Relaxed point defects in Ho3ZnN (Pnma)

Each is one defect in a periodic cell, named by the atoms that it adds and removes. Nearby atoms may have rearranged, and its site needn't be the most stable one. Unless it was free, the lattice is the bulk crystal's, which may come from another functional.

One Zn vacancy (Ho36N12Zn11), relaxed in r2SCAN:
59
Lattice="-6.677 0 6.5718 0 -9.3645 6.5718 6.677 9.3645 6.5718" pbc="T T T"
Zn 0.146 -2.32 3.217
N -3.335 -0.008 3.29
N 3.323 4.662 3.315
Ho 1.515 0.392 4.784
Ho 1.506 4.285 4.776
Ho -1.805 0.381 5.071
Ho -0.101 -2.345 6.033
N -0.011 -4.685 6.566
N 0.002 0.005 6.588
N 0.001 4.674 6.582
Zn -3.19 -2.321 6.652
Zn 3.501 7.005 6.668
Ho 0.062 -7.027 7.093
Ho 0.024 2.337 7.132
Ho -4.853 -4.27 8.063
Ho 1.792 -4.291 8.077
Ho 1.782 -0.465 8.099
Ho -4.893 -0.402 8.081
Ho 1.784 5.13 8.086
Ho 5.134 8.987 8.34
Ho -1.541 -4.307 8.352
Ho -1.54 -0.38 8.392
Ho 5.186 5.084 8.382
Ho 3.413 2.336 9.107
Ho -3.288 -7.023 9.345
Ho -3.308 2.339 9.263
Zn 0.142 -2.364 9.775
N 3.338 0.008 9.827
N 3.339 4.655 9.822
Zn 0.163 7.019 9.775
Zn -0.144 -7.028 9.923
N -3.338 -4.671 9.863
N -3.356 0.018 9.885
Zn -0.204 2.336 9.946
Ho 3.287 -2.362 10.424
Ho -3.386 -2.321 10.418
Ho 3.29 7.013 10.401
Ho 1.527 0.407 11.335
Ho 1.521 4.266 11.33
Ho -5.153 -5.045 11.356
Ho -1.811 -5.063 11.648
Ho 4.863 0.417 11.611
Ho 4.856 4.253 11.62
Ho -1.861 0.486 11.725
Ho -1.867 4.191 11.729
Ho -0.087 -2.327 12.587
Ho -0.091 7.005 12.582
Zn -3.486 -7.023 13.03
N 0.009 0.004 13.141
N 6.669 -0.008 13.134
Zn 3.213 2.332 13.092
N 0.012 4.673 13.143
Zn -3.181 -2.35 13.243
Ho 0.162 2.338 13.734
Ho 1.822 -0.403 14.634
Ho -1.502 -0.418 14.947
Ho -1.537 -4.306 14.963
Zn -0.139 2.337 16.53
Ho 1.531 0.363 17.933

One N vacancy (Ho36N11Zn12), relaxed in r2SCAN:
59
Lattice="-6.677 0 6.5718 0 -9.3645 6.5718 6.677 9.3645 6.5718" pbc="T T T"
Zn 0.111 -2.341 3.211
N -3.339 0 3.286
N 3.339 4.682 3.286
Zn -0.114 2.33 3.389
Ho 1.581 0.388 4.843
Ho 1.547 4.298 4.805
Ho -1.752 0.391 5.038
Ho -0.054 -2.339 6.03
Zn 3.22 2.335 6.488
N 0.001 -4.678 6.583
N 0.003 0.001 6.575
N 0 4.682 6.572
Zn -3.219 -2.338 6.654
Zn 3.461 7.028 6.653
Ho 0.063 2.344 7.115
Ho 0.058 -6.947 7.16
Ho -4.892 -4.293 8.099
Ho 1.796 -4.268 8.099
Ho 1.765 -0.393 8.12
Ho 1.789 5.081 8.088
Ho -4.876 -0.427 8.158
Ho -1.557 -4.265 8.34
Ho -1.56 -0.383 8.32
Ho 5.122 5.068 8.335
Ho 5.06 8.945 8.357
Ho -3.275 -7.01 9.303
Ho -3.296 2.346 9.311
Ho 3.38 2.347 9.302
Zn 0.119 -2.331 9.783
N -3.346 -0.005 9.849
N -3.342 -4.681 9.857
N 3.346 0.005 9.866
Zn -0.119 2.331 9.933
N 3.342 4.681 9.858
Ho -3.38 -2.347 10.414
Ho 3.296 -2.346 10.405
Ho 3.275 7.01 10.412
Ho -5.06 -8.945 11.359
Ho -5.122 -5.068 11.38
Ho 1.56 0.383 11.396
Ho 1.557 4.265 11.376
Ho -1.789 -5.081 11.627
Ho -1.765 0.393 11.596
Ho 4.876 0.427 11.558
Ho -1.796 4.268 11.617
Ho 4.892 4.293 11.616
Ho -0.063 -2.344 12.601
Ho -0.058 6.947 12.555
Zn -3.461 -7.028 13.062
N -0.003 -0.001 13.141
Zn 3.219 2.338 13.061
N -0.001 4.678 13.133
Zn -3.22 -2.335 13.227
Ho 0.054 2.339 13.686
Ho 1.752 -0.391 14.677
Ho -1.547 -4.298 14.91
Ho -1.581 -0.388 14.873
Zn 0.114 -2.33 16.327
Zn -0.111 2.341 16.505
